Relaxed structures from a DFT study of gaseous CH2OMe; name: methoxymethyl radical

They can include metastable forms and fragments. An ion may have rearranged or come apart. Learned potentials proposed many of the starting structures.

The neutral form of the molecule with SMILES [CH2]OC (2 C, 5 H and 1 O atoms, doublet), relaxed in ωB97X-D3(BJ):
8
pbc="F F F"
C -1.28 -0.306 0.088
O -0.018 -0.785 0.167
C 0.992 0.16 -0.149
H -2.039 -1.016 0.39
H -1.431 0.766 0.185
H 0.927 1.029 0.515
H 1.951 -0.337 -0.007
H 0.898 0.489 -1.189

The cation of the molecule with SMILES [CH2]OC (2 C, 5 H and 1 O atoms, charge +1, singlet), relaxed in ωB97X-D3(BJ):
8
pbc="F F F"
C -1.211 -0.44 0.26
O -0.157 -0.615 -0.356
C 0.992 0.319 -0.242
H -1.995 -1.183 0.107
H -1.346 0.419 0.925
H 0.733 1.12 0.45
H 1.818 -0.295 0.111
H 1.165 0.675 -1.255

The anion of the molecule with SMILES [CH2]OC (2 C, 5 H and 1 O atoms, charge -1, singlet), relaxed in ωB97X-D3(BJ):
8
pbc="F F F"
C -0.763 -0.143 0.074
O -1.142 -1.351 -0.356
C 0.758 0.136 -0.076
H -0.988 0.059 1.167
H -1.269 0.724 -0.454
H 1.325 -0.614 0.488
H 1.034 1.141 0.287
H 1.044 0.047 -1.131

The neutral form of the molecule with SMILES [CH]OC (2 C, 4 H and 1 O atoms, singlet), relaxed in ωB97X-D3(BJ):
7
pbc="F F F"
C 1.415 0.508 0.008
O 0.547 -0.452 0.012
C -0.842 -0.063 -0.008
H 2.384 -0.045 0.027
H -1.311 -0.472 0.887
H -0.901 1.025 -0.027
H -1.293 -0.501 -0.899

The cation of the molecule with SMILES [CH]OC (2 C, 4 H and 1 O atoms, charge +1, doublet), relaxed in ωB97X-D3(BJ):
7
pbc="F F F"
C 1.449 0.408 -0.094
O 0.563 -0.402 -0.034
C -0.93 -0.076 0.06
H 2.525 0.171 -0.163
H -1.236 -0.562 0.982
H -1.022 1.006 0.076
H -1.348 -0.546 -0.826

The anion of the molecule with SMILES [CH]OC (2 C, 4 H and 1 O atoms, charge -1, doublet), relaxed in ωB97X-D3(BJ):
7
pbc="F F F"
C 1.465 0.235 -0.419
O 0.473 -0.376 0.424
C -0.817 0.006 0.063
H 2.396 -0.192 0.031
H -1.529 -0.493 0.736
H -0.947 1.097 0.142
H -1.041 -0.277 -0.978
